Relaxed structures from a DFT study of interstitial H in amorphous In-Ga-Zn oxide (In:Ga:Zn = 2:1:1)

They can include metastable forms and reference structures, such as a clean host or a free molecule. Learned potentials proposed many of the starting structures, and made any amorphous part.

A periodic cell (Ga18HIn36O99Zn18, charge -1), relaxed in r2SCAN:
172
Lattice="12.996 0 0 0 12.996 0 0 0 12.996" pbc="T T T"
In 0.857 6.763 0.001
O 3.3 1.159 0.139
O 2.988 6.404 0.06
Zn 4.149 11.689 0.135
O 10.948 12.449 0.291
O 10.465 2.188 0.391
In 10.5 6.519 0.391
In 7.301 8.628 0.533
O 8.35 12.528 0.46
O 5.513 12.859 0.898
In 12.114 3.525 1.058
Zn 8.904 3.587 1.066
In 4.846 6.711 1.061
O 9.193 7.979 1.056
Zn 6.017 3.824 1.188
Ga 9.716 0.625 1.258
O 1.069 10.435 1.26
Zn 2.515 4.429 1.396
Ga 2.571 9.101 1.398
O 8.139 1.868 1.503
O 0.616 5.056 1.509
O 10.433 4.724 1.704
O 1.099 0.431 1.934
O 1.203 7.843 1.903
O 3.674 10.752 1.908
Zn 7.021 12.047 1.88
In 4.188 1.207 2.029
O 6.674 7.144 2.011
O 6.956 10.156 2.007
O 11.565 7.309 2.119
O 4.059 5.309 2.437
O 3.874 8.188 2.381
O 7.49 4.326 2.474
O 2.75 2.883 2.616
In 12.808 9.391 2.645
O 10.874 10.137 2.624
O 5.458 2.65 2.769
In 2.038 11.807 2.775
O 12.197 2.469 2.916
In 9.852 8.317 2.939
In 5.22 9.695 3.025
O 10.076 0.321 3.056
In 0.146 6.338 3.201
Ga 7.242 5.989 3.257
O 6.917 0.122 3.522
In 1.155 1.891 3.52
In 7.411 2.231 3.463
Ga 10.155 4.868 3.52
Zn 4.183 3.798 3.703
Zn 3.487 6.746 3.701
O 3.247 0.348 3.805
Zn 10.267 11.488 3.817
Ga 10.827 1.775 3.893
O 9.021 6.298 3.852
H 6.175 8.385 3.947
O 0.946 10.647 4.006
O 9.557 3.189 4.136
O 11.719 5.248 4.364
O 1.823 6.057 4.423
O 12.888 8.129 4.513
O 6.392 6.236 4.88
O 9.681 8.774 4.911
O 5.637 10.559 4.997
Ga 6.885 11.997 4.962
O 0.895 3.133 5.213
O 3.597 7.98 5.205
O 8.672 11.552 5.244
O 0.973 0.541 5.388
O 11.425 11.254 5.438
O 7.224 2.724 5.535
O 4.189 4.398 5.472
Ga 2.864 0.417 5.684
O 10.894 1.367 5.684
In 5.607 8.214 5.689
Zn 8.873 6.941 5.789
In 2.129 4.593 5.926
In 1.622 7.839 5.9
In 11.567 9.042 5.869
In 0.494 11.526 5.864
Ga 11.807 5.501 6.194
Zn 12.75 2.054 6.344
Zn 8.858 9.957 6.332
O 2.795 11.656 6.253
Zn 10.242 12.625 6.324
In 9.273 3.137 6.387
In 6.116 4.884 6.399
O 5.941 12.741 6.36
O 10.73 6.948 6.568
O 7.615 8.422 6.552
O 0.458 6.068 6.722
O 3.682 1.606 6.834
In 5.826 1.757 6.768
O 8.305 5.057 6.818
O 0.581 9.522 6.82
O 11.22 3.958 6.954
In 4.671 11.149 6.992
O 4.956 9.111 7.564
O 10.438 9.555 7.623
O 5.499 3.592 7.914
O 5.955 6.591 7.881
O 2.364 7.425 7.914
O 2.248 4.426 7.971
O 9.449 12.233 7.989
O 12.697 11.933 8.054
O 12.645 1.933 8.246
O 9.633 2.389 8.295
Zn 10.524 7.719 8.322
Ga 7.132 7.986 8.271
O 7.025 1.402 8.46
In 3.492 2.976 8.645
Zn 8.481 5.333 8.731
Ga 3.713 8.325 8.72
In 1.167 10.444 8.652
Ga 11.327 3.18 8.769
In 1.043 6.01 8.768
O 8.764 7.265 9.022
In 10.933 11.157 9.025
O 5.148 11.564 9.027
O 2.269 12.25 9.004
In 0.786 0.602 9.304
In 8.814 0.729 9.345
Zn 5.731 0.302 9.42
Zn 5.334 5.746 9.483
O 12.096 7.244 9.47
O 7.379 9.252 9.532
O 12.582 4.53 9.555
Zn 6.587 2.968 9.667
O 2.806 9.633 9.674
O 9.989 4.738 9.794
O 4.834 1.896 9.969
O 7.056 4.856 10.083
O 2.037 2.253 10.153
O 4.123 4.524 10.298
O 4.361 7.469 10.28
O 12.832 10.098 10.271
Zn 3.464 11.479 10.266
Ga 11.382 5.764 10.522
O 11.065 2.581 10.636
O 10.233 9.699 10.568
In 6.559 10.762 10.58
O 10.192 12.596 10.578
Ga 8.726 8.374 10.717
Ga 11.763 8.58 10.842
O 7.122 12.735 10.794
O 1.459 5.88 10.878
O 8.17 2.183 10.951
Ga 9.485 3.451 11.096
In 0.781 3.684 11.115
O 0.151 12.985 11.221
O 10.364 7.248 11.379
Ga 3.182 5.501 11.495
Ga 4.148 8.779 11.626
O 4.753 10.585 11.554
In 3.952 2.532 11.725
O 7.604 7.309 11.75
In 11.426 0.945 11.844
Ga 7.285 5.532 11.828
O 8.044 9.947 11.984
In 0.974 10.28 12.096
O 2.434 11.804 12.107
In 9.596 11.299 12.173
O 12.034 5.348 12.286
O 2.562 3.913 12.448
O 8.866 4.657 12.418
O 12.753 8.448 12.385
O 2.552 8.931 12.529
In 7.044 0.979 12.575
O 0.156 2.377 12.644
O 5.777 2.563 12.731
In 1.37 0.563 12.852
O 5.796 5.248 12.851
O 5.301 8.422 12.978

A periodic cell (Ga18HIn36O99Zn18, charge -1), relaxed in HSE06:
172
Lattice="12.996 0 0 0 12.996 0 0 0 12.996" pbc="T T T"
O 2.986 6.408 0.037
In 0.858 6.743 0.017
O 3.277 1.162 0.136
Zn 4.132 11.671 0.132
O 10.915 12.452 0.263
O 10.474 2.183 0.402
In 10.52 6.539 0.402
In 7.309 8.612 0.543
O 8.334 12.546 0.454
O 5.487 12.864 0.892
In 12.114 3.525 1.064
Zn 8.918 3.59 1.079
In 4.843 6.699 1.066
O 9.187 7.953 1.091
Zn 6.033 3.805 1.18
Ga 9.71 0.628 1.256
O 1.074 10.416 1.265
Zn 2.503 4.411 1.404
Ga 2.576 9.092 1.407
O 8.143 1.873 1.512
O 0.611 5.06 1.514
O 10.445 4.731 1.705
O 1.1 0.42 1.929
O 1.207 7.837 1.913
O 3.667 10.744 1.915
Zn 6.998 12.048 1.865
In 4.175 1.21 2.016
O 6.663 7.132 2.023
O 6.926 10.152 1.982
O 11.577 7.306 2.129
O 4.031 5.314 2.43
O 3.88 8.186 2.382
O 7.485 4.318 2.488
O 2.746 2.868 2.62
O 10.906 10.119 2.64
In 12.833 9.39 2.665
O 5.452 2.634 2.76
In 2.042 11.806 2.762
O 12.213 2.47 2.914
In 9.883 8.31 2.948
O 10.101 0.325 3.043
In 5.22 9.693 3.022
In 0.151 6.343 3.21
Ga 7.246 5.984 3.265
O 6.93 0.111 3.519
In 1.157 1.877 3.516
In 7.399 2.217 3.457
Ga 10.168 4.873 3.521
Zn 4.191 3.802 3.689
Zn 3.471 6.752 3.707
O 3.243 0.343 3.784
Zn 10.299 11.493 3.81
Ga 10.834 1.781 3.887
O 9.026 6.291 3.853
H 6.145 8.37 3.947
O 0.965 10.655 3.999
O 9.583 3.2 4.143
O 11.726 5.267 4.37
O 1.809 6.055 4.439
O 12.899 8.138 4.532
O 6.403 6.242 4.892
O 9.7 8.767 4.908
O 5.644 10.566 4.979
Ga 6.899 11.993 4.958
O 0.927 3.105 5.214
O 3.584 7.964 5.227
O 8.685 11.549 5.234
O 0.988 0.522 5.384
O 11.454 11.249 5.436
O 7.261 2.668 5.521
O 4.187 4.42 5.459
Ga 2.879 0.42 5.67
O 10.92 1.36 5.668
In 5.593 8.232 5.684
Zn 8.871 6.943 5.787
In 2.131 4.582 5.915
In 1.619 7.828 5.926
In 11.575 9.054 5.872
In 0.521 11.513 5.856
Ga 11.804 5.512 6.201
O 2.819 11.67 6.25
Zn 12.76 2.032 6.337
Zn 8.864 9.95 6.311
Zn 10.261 12.624 6.317
In 9.266 3.158 6.379
In 6.088 4.923 6.422
O 5.965 12.73 6.364
O 7.603 8.431 6.548
O 10.727 6.954 6.574
O 0.454 6.062 6.738
O 3.715 1.604 6.811
In 5.853 1.749 6.761
O 8.28 5.048 6.827
O 0.593 9.535 6.826
O 11.203 3.976 6.956
In 4.681 11.163 6.99
O 4.934 9.13 7.542
O 10.443 9.564 7.613
O 5.505 3.581 7.888
O 5.957 6.607 7.892
O 2.36 7.408 7.928
O 2.253 4.411 7.951
O 9.451 12.256 7.983
O 12.662 11.925 8.079
O 12.647 1.939 8.243
O 9.631 2.403 8.276
Zn 10.531 7.732 8.326
Ga 7.139 7.997 8.268
O 7.023 1.401 8.464
In 3.509 2.985 8.633
Zn 8.478 5.35 8.739
Ga 3.695 8.351 8.707
In 1.125 10.46 8.671
Ga 11.325 3.181 8.761
In 1.054 5.979 8.768
O 8.764 7.284 9.023
In 10.901 11.164 9.019
O 5.133 11.572 9.029
O 2.23 12.256 9.008
In 0.776 0.617 9.309
In 8.82 0.753 9.324
Zn 5.74 0.305 9.429
Zn 5.338 5.802 9.525
O 12.089 7.245 9.487
O 7.365 9.252 9.542
O 12.574 4.522 9.567
O 2.771 9.643 9.646
Zn 6.574 2.98 9.662
O 9.984 4.754 9.808
O 4.824 1.903 9.964
O 2.044 2.268 10.134
O 7.05 4.869 10.091
Zn 3.444 11.464 10.25
O 4.125 4.541 10.288
O 4.384 7.522 10.253
O 12.846 10.096 10.317
Ga 11.382 5.771 10.534
O 11.034 2.572 10.625
O 10.238 9.706 10.554
In 6.544 10.757 10.58
O 10.167 12.606 10.567
Ga 8.726 8.381 10.724
O 7.103 12.72 10.81
O 8.158 2.178 10.935
O 1.456 5.832 10.871
Ga 11.767 8.584 10.855
Ga 9.465 3.454 11.079
In 0.788 3.668 11.103
O 0.14 0.055 11.222
O 10.364 7.269 11.398
Ga 3.167 5.46 11.506
O 4.748 10.572 11.55
Ga 4.17 8.767 11.639
In 3.946 2.509 11.719
In 11.402 0.955 11.839
Ga 7.292 5.532 11.839
O 7.622 7.305 11.762
O 8.049 9.942 11.986
In 0.996 10.245 12.109
In 9.562 11.325 12.149
O 2.408 11.802 12.108
O 12.027 5.376 12.298
O 8.85 4.63 12.416
O 12.779 8.417 12.383
O 2.578 3.891 12.453
O 2.582 8.937 12.543
In 7.033 0.974 12.566
O 0.154 2.406 12.644
O 5.765 2.543 12.725
In 1.354 0.567 12.853
O 5.808 5.245 12.864
O 5.321 8.39 12.977

A periodic cell (Ga18HIn36O99Zn18, charge -1), relaxed in r2SCAN:
172
Lattice="12.996 0 0 0 12.996 0 0 0 12.996" pbc="T T T"
O 3.327 0.933 0.013
In 0.865 6.684 0.019
O 10.374 2.34 0.073
O 3.005 6.207 0.146
Zn 4.141 11.695 0.138
O 5.308 8.37 0.247
O 11.003 12.611 0.303
In 10.444 6.383 0.375
O 8.395 12.604 0.418
In 7.337 8.553 0.533
O 5.61 12.82 0.766
In 12.103 3.543 0.964
Ga 9.703 0.8 1.139
Zn 8.789 3.807 1.198
In 4.841 6.586 1.211
O 8.975 7.577 1.177
O 1.072 10.377 1.175
O 8.056 2.018 1.327
Zn 6.062 3.777 1.263
Zn 2.53 4.384 1.384
Ga 2.515 9.046 1.443
O 0.623 5.017 1.522
Zn 7.046 11.887 1.713
O 10.466 4.683 1.767
O 3.723 10.642 1.813
O 1.085 0.318 1.851
In 4.306 1.22 1.886
O 1.125 7.808 1.886
O 11.535 7.28 2.021
O 7.123 10.034 2.002
O 7.442 4.667 2.287
O 2.817 2.764 2.433
O 6.344 7.37 2.544
O 3.724 8.105 2.497
O 10.754 10.136 2.486
O 4.027 5.226 2.574
In 12.739 9.437 2.588
O 12.134 2.318 2.69
In 2.126 11.75 2.696
In 5.327 9.403 2.796
O 5.609 2.512 2.858
In 9.853 8.227 2.885
O 9.661 0.68 2.999
In 0.114 6.37 3.213
In 1.127 1.863 3.32
In 7.569 1.665 3.374
O 6.746 12.75 3.44
Ga 7.119 6.019 3.535
O 3.354 0.275 3.62
Ga 10.121 4.971 3.569
Ga 10.786 1.882 3.825
Zn 4.299 3.692 3.799
Zn 3.43 6.674 3.807
O 8.974 6.37 3.895
O 0.92 10.668 3.89
Zn 9.977 10.993 4.037
O 9.591 3.313 4.183
O 11.69 5.348 4.4
O 12.783 8.199 4.448
O 1.718 6.097 4.547
O 6.162 4.555 4.627
H 6.705 3.741 4.652
O 5.779 10.145 4.698
O 9.666 9.026 4.779
O 0.755 3.179 4.936
Ga 6.776 11.718 4.952
O 1.02 0.575 5.209
O 6.788 6.926 5.315
O 8.615 11.619 5.336
Ga 2.921 0.434 5.442
O 7.475 2.206 5.407
O 3.691 7.737 5.397
In 2.418 4.26 5.542
O 11.424 11.258 5.45
O 10.961 1.392 5.591
Zn 8.691 7.523 5.663
In 0.522 11.544 5.741
In 11.531 9.051 5.893
In 1.606 7.759 5.983
In 5.509 8.512 6.01
O 2.748 11.678 6.02
Zn 12.834 2.076 6.195
Ga 11.665 5.625 6.224
O 5.814 12.504 6.344
Zn 10.313 12.708 6.291
In 9.311 3.025 6.371
O 10.462 7.049 6.494
In 5.9 1.648 6.641
In 6.322 5.257 6.625
O 3.761 1.514 6.709
O 0.628 9.555 6.741
O 7.598 8.986 6.814
O 0.15 6.429 6.886
O 11.161 4.05 6.997
Zn 8.847 10.463 6.977
O 8.259 4.725 7.099
In 4.25 11.505 7.41
O 5.472 3.628 7.642
O 2.21 4.418 7.64
O 4.597 9.433 7.693
O 10.573 9.576 7.746
O 5.971 6.88 8.021
O 2.326 7.463 8.049
O 12.777 11.978 8.041
O 9.479 12.12 7.967
O 12.804 1.967 8.091
O 9.821 2.15 8.194
Zn 10.58 7.688 8.306
O 7.069 1.445 8.391
Ga 7.31 8.116 8.387
In 3.55 3.154 8.54
In 1.128 10.388 8.592
Ga 11.409 3.109 8.688
In 1.066 5.911 8.694
O 2.46 12.158 8.782
Zn 8.603 5.315 8.869
Ga 3.595 8.43 8.887
In 0.946 0.591 9.112
O 8.83 7.278 9.092
In 11.068 11.174 9.12
O 5.138 11.708 9.297
In 8.843 0.724 9.354
Zn 5.809 0.439 9.494
Zn 6.655 3.093 9.502
O 12.624 4.49 9.512
O 12.055 7.202 9.514
O 7.523 9.384 9.648
Zn 5.387 5.998 9.668
O 4.922 2.076 9.898
O 10.015 4.651 9.942
O 2.6 9.657 9.889
O 2.131 2.253 10.005
O 4.062 4.696 10.127
O 7.014 4.93 10.094
O 12.78 10.083 10.21
O 4.447 7.628 10.351
Zn 3.437 11.452 10.362
O 11.19 2.518 10.522
Ga 11.414 5.709 10.522
O 10.234 12.577 10.57
O 10.263 9.735 10.71
In 6.615 10.827 10.721
Ga 8.793 8.408 10.816
O 7.23 12.795 10.775
O 8.201 2.25 10.924
O 1.441 5.824 10.889
Ga 11.747 8.541 10.851
O 0.27 0.013 11.028
In 0.779 3.582 11.048
Ga 9.655 3.331 11.325
O 10.351 7.249 11.441
Ga 3.144 5.396 11.514
In 11.541 0.917 11.737
In 3.905 2.396 11.655
O 7.526 7.347 11.7
O 4.826 10.504 11.665
Ga 4.262 8.738 11.813
Ga 7.319 5.536 11.86
In 1.1 10.071 11.972
O 2.42 11.683 12.044
O 8.098 9.975 12.124
In 9.673 11.33 12.25
O 12.017 5.249 12.284
O 12.834 8.371 12.306
O 2.553 3.784 12.37
O 8.905 4.727 12.449
In 7.066 1.082 12.531
O 0.172 2.3 12.614
O 2.615 8.745 12.595
In 1.351 0.435 12.804
O 5.607 2.516 12.854
O 5.822 5.271 12.88

A periodic cell (Ga18HIn36O99Zn18, charge -1), relaxed in HSE06:
172
Lattice="12.996 0 0 0 12.996 0 0 0 12.996" pbc="T T T"
In 0.842 6.673 0.044
O 10.364 2.347 0.07
O 2.984 6.235 0.122
Zn 4.138 11.671 0.135
O 5.32 8.344 0.23
O 10.963 12.624 0.28
In 10.418 6.386 0.382
O 8.371 12.618 0.413
In 7.34 8.561 0.53
O 5.576 12.838 0.767
In 12.096 3.557 0.963
Ga 9.681 0.816 1.128
Zn 8.784 3.809 1.21
In 4.829 6.584 1.206
O 8.979 7.607 1.195
O 1.07 10.37 1.176
O 8.034 2.023 1.323
Zn 6.06 3.767 1.258
Zn 2.516 4.373 1.389
Ga 2.515 9.042 1.436
O 0.616 5.024 1.53
Zn 7.014 11.897 1.705
O 1.091 0.32 1.835
O 10.461 4.68 1.773
O 3.713 10.632 1.815
In 4.273 1.223 1.882
O 1.117 7.816 1.893
O 11.534 7.246 2.024
O 7.069 10.04 1.968
O 7.434 4.66 2.296
O 2.792 2.744 2.429
O 3.722 8.102 2.486
O 10.79 10.117 2.507
O 4.007 5.224 2.552
O 6.319 7.355 2.555
In 12.763 9.446 2.608
O 12.137 2.331 2.685
In 2.126 11.753 2.668
O 5.59 2.499 2.841
In 5.318 9.386 2.799
In 9.891 8.217 2.891
O 9.647 0.731 2.983
In 0.118 6.384 3.227
In 1.114 1.857 3.317
In 7.542 1.653 3.362
O 6.765 12.737 3.45
Ga 7.122 6.018 3.534
O 3.363 0.247 3.598
Ga 10.138 4.987 3.575
Ga 10.785 1.901 3.823
Zn 4.304 3.702 3.797
Zn 3.417 6.674 3.804
O 8.976 6.372 3.891
O 0.954 10.669 3.878
Zn 10.007 10.966 4.061
O 9.626 3.341 4.22
O 11.698 5.375 4.413
O 12.789 8.215 4.457
O 6.175 4.558 4.636
O 1.71 6.104 4.563
H 6.709 3.742 4.659
O 5.796 10.12 4.689
O 9.696 9.011 4.777
O 0.767 3.149 4.941
Ga 6.789 11.697 4.953
O 1.042 0.545 5.192
O 6.793 6.921 5.326
O 8.626 11.597 5.334
Ga 2.943 0.419 5.42
O 7.472 2.213 5.387
O 3.691 7.747 5.391
In 2.418 4.244 5.535
O 11.462 11.246 5.462
O 10.982 1.378 5.571
Zn 8.7 7.529 5.661
In 0.561 11.517 5.723
In 11.547 9.047 5.905
In 1.624 7.744 6.011
In 5.513 8.5 6.003
O 2.769 11.679 6.032
Zn 12.843 2.036 6.189
Ga 11.67 5.631 6.238
O 5.833 12.483 6.345
Zn 10.35 12.702 6.301
In 9.31 3.047 6.371
O 10.474 7.056 6.506
In 5.917 1.635 6.632
In 6.332 5.25 6.628
O 3.798 1.502 6.663
O 7.605 8.982 6.822
O 0.656 9.557 6.754
O 0.154 6.43 6.907
O 11.151 4.066 7.014
Zn 8.86 10.462 6.978
O 8.249 4.713 7.127
In 4.266 11.492 7.407
O 5.473 3.624 7.635
O 2.21 4.393 7.634
O 4.603 9.424 7.678
O 10.592 9.582 7.745
O 5.988 6.869 8.02
O 9.491 12.122 7.97
O 12.808 1.957 8.091
O 2.35 7.418 8.05
O 12.757 11.978 8.078
O 9.823 2.143 8.164
Zn 10.579 7.698 8.318
O 7.069 1.437 8.384
Ga 7.309 8.118 8.39
In 3.565 3.171 8.544
In 1.107 10.411 8.607
Ga 11.412 3.095 8.682
In 1.075 5.877 8.689
O 2.436 12.168 8.784
Zn 8.6 5.328 8.893
Ga 3.59 8.43 8.873
In 0.941 0.596 9.124
O 8.828 7.291 9.101
In 11.059 11.173 9.13
In 8.851 0.738 9.339
O 5.122 11.717 9.292
Zn 5.814 0.442 9.494
Zn 6.648 3.091 9.504
O 12.615 4.472 9.528
O 12.039 7.201 9.538
Zn 5.384 6.006 9.668
O 7.502 9.374 9.663
O 4.91 2.076 9.891
O 2.593 9.659 9.852
O 2.136 2.266 9.995
O 10.008 4.669 9.975
O 4.057 4.706 10.128
O 7.006 4.934 10.108
O 12.788 10.088 10.241
O 4.448 7.644 10.338
Zn 3.42 11.444 10.354
O 11.138 2.494 10.502
Ga 11.421 5.707 10.537
O 10.222 12.585 10.561
O 10.266 9.742 10.706
In 6.606 10.828 10.71
Ga 8.794 8.413 10.823
O 7.219 12.787 10.779
O 8.191 2.241 10.91
O 1.43 5.785 10.869
Ga 11.747 8.543 10.87
O 0.267 0.062 11.042
In 0.803 3.578 11.038
Ga 9.634 3.332 11.323
Ga 3.128 5.398 11.511
O 10.348 7.273 11.467
In 11.527 0.931 11.736
In 3.917 2.411 11.65
O 7.544 7.345 11.719
O 4.83 10.499 11.656
Ga 4.272 8.734 11.809
Ga 7.311 5.539 11.87
In 1.103 10.071 11.986
O 2.408 11.694 12.044
O 8.097 9.983 12.117
In 9.64 11.359 12.224
O 12.005 5.278 12.306
O 12.863 8.357 12.299
O 2.569 3.788 12.371
In 7.053 1.081 12.526
O 8.889 4.722 12.458
O 0.158 2.334 12.602
O 2.632 8.778 12.592
In 1.355 0.464 12.795
O 5.624 2.525 12.816
O 5.819 5.275 12.893
O 3.317 0.965 12.995

A periodic cell (Ga18In36O99Zn18), relaxed in r2SCAN:
171
Lattice="12.996 0 0 0 12.996 0 0 0 12.996" pbc="T T T"
O 5.527 2.526 0.05
O 3.277 0.948 0.103
O 10.37 2.35 0.083
O 3.006 6.217 0.136
O 5.323 8.419 0.126
Zn 4.144 11.704 0.111
In 10.463 6.406 0.346
O 10.977 12.618 0.289
O 8.383 12.67 0.412
In 7.356 8.595 0.483
O 5.601 12.828 0.759
In 12.084 3.556 0.966
In 4.844 6.676 1.123
Ga 9.694 0.837 1.153
Zn 8.707 3.872 1.222
O 8.996 7.596 1.158
O 1.098 10.412 1.159
O 8.055 2.069 1.379
Zn 5.948 3.895 1.4
Zn 2.551 4.422 1.383
Ga 2.56 9.049 1.425
O 0.63 5.038 1.489
Zn 7.071 11.967 1.731
O 10.426 4.707 1.761
O 3.723 10.655 1.804
O 1.044 0.354 1.885
In 4.37 1.239 1.899
O 1.15 7.844 1.855
O 7.133 10.104 1.931
O 11.568 7.307 1.998
O 6.447 7.492 2.372
O 2.849 2.855 2.545
O 4.229 5.187 2.455
O 3.79 8.085 2.469
O 10.806 10.173 2.486
O 7.404 4.59 2.553
In 12.781 9.456 2.562
In 5.345 9.466 2.745
In 2.124 11.782 2.682
O 12.184 2.438 2.776
In 9.898 8.285 2.845
O 9.708 0.691 3.006
O 5.602 2.525 2.976
In 0.15 6.384 3.164
In 7.579 1.808 3.446
In 1.161 1.895 3.354
Ga 7.24 6.205 3.37
O 6.786 12.837 3.445
O 3.342 0.313 3.615
Ga 10.152 4.96 3.571
Ga 10.816 1.886 3.849
Zn 4.259 3.666 3.765
O 9.054 6.43 3.892
Zn 3.658 6.563 3.856
O 0.957 10.657 3.888
Zn 10.005 11.047 4.01
O 9.601 3.314 4.204
O 11.749 5.315 4.363
O 1.827 6.123 4.399
O 12.849 8.183 4.456
O 5.851 10.116 4.665
O 9.697 9.019 4.767
Ga 6.791 11.738 4.908
O 0.95 3.154 5.068
O 6.583 6.626 5.092
O 1.024 0.569 5.201
O 3.679 7.864 5.302
O 8.618 11.589 5.316
Ga 2.93 0.437 5.449
O 4.207 4.705 5.353
O 11.432 11.275 5.433
O 7.476 2.209 5.488
O 11.021 1.382 5.601
Zn 8.803 7.42 5.655
In 0.523 11.554 5.727
In 2.083 4.638 5.87
In 1.633 7.862 5.857
In 5.546 8.435 5.93
In 11.551 9.085 5.854
O 2.749 11.677 6.016
Zn 12.874 2.006 6.212
Ga 11.737 5.575 6.191
O 5.803 12.484 6.299
Zn 10.307 12.723 6.299
In 9.236 3.09 6.387
In 6.035 5.105 6.484
O 10.627 7.045 6.473
O 3.765 1.552 6.671
In 5.905 1.6 6.674
O 0.411 6.114 6.711
O 7.643 8.75 6.682
O 0.606 9.561 6.73
Zn 8.854 10.372 6.878
O 11.096 4.084 7.012
O 8.102 4.811 6.969
In 4.279 11.451 7.364
O 4.682 9.394 7.634
O 10.547 9.561 7.696
O 5.504 3.532 7.771
O 2.277 4.465 7.899
O 5.91 6.812 7.91
O 9.454 12.091 7.937
O 2.286 7.516 7.966
O 12.766 11.98 8.028
O 12.794 1.984 8.116
O 9.771 2.177 8.192
Zn 10.555 7.692 8.287
Ga 7.265 8.021 8.33
O 7.048 1.392 8.43
In 3.582 3.086 8.627
In 1.14 10.403 8.579
Ga 11.374 3.115 8.685
Zn 8.54 5.269 8.773
In 1.036 6.009 8.756
Ga 3.617 8.421 8.8
O 2.448 12.178 8.767
O 8.816 7.238 9.035
In 0.922 0.586 9.138
In 11.046 11.165 9.081
O 5.146 11.695 9.238
In 8.826 0.703 9.337
O 12.081 7.19 9.448
Zn 6.652 3.071 9.541
O 12.603 4.509 9.511
O 7.505 9.361 9.528
Zn 5.794 0.415 9.553
Zn 5.366 5.963 9.603
O 2.652 9.658 9.82
O 9.958 4.655 9.906
O 4.935 2.034 10.029
O 2.122 2.225 10.052
O 7.01 4.942 10.078
O 4.122 4.645 10.219
O 12.801 10.079 10.19
O 4.442 7.615 10.279
Zn 3.438 11.471 10.327
O 11.159 2.536 10.522
Ga 11.369 5.704 10.494
O 10.233 12.588 10.536
O 10.268 9.718 10.626
In 6.615 10.805 10.645
Ga 8.796 8.422 10.73
Ga 11.763 8.544 10.807
O 7.231 12.778 10.807
O 1.439 5.859 10.897
O 0.242 0.002 11.049
O 8.157 2.268 10.955
In 0.748 3.579 11.039
Ga 9.627 3.346 11.327
O 10.376 7.241 11.38
Ga 3.128 5.389 11.512
O 4.818 10.54 11.607
In 11.519 0.933 11.736
In 3.883 2.402 11.748
O 7.566 7.376 11.661
Ga 4.236 8.772 11.714
Ga 7.347 5.569 11.819
O 8.11 9.989 12.036
In 1.089 10.102 11.976
O 2.423 11.711 12.019
In 9.625 11.388 12.214
O 11.999 5.246 12.264
O 12.824 8.387 12.286
O 2.507 3.798 12.391
O 8.908 4.747 12.464
In 7.034 1.137 12.56
O 0.151 2.305 12.617
O 2.615 8.764 12.564
In 1.316 0.432 12.827
O 5.949 5.306 12.958
In 0.868 6.712 12.99
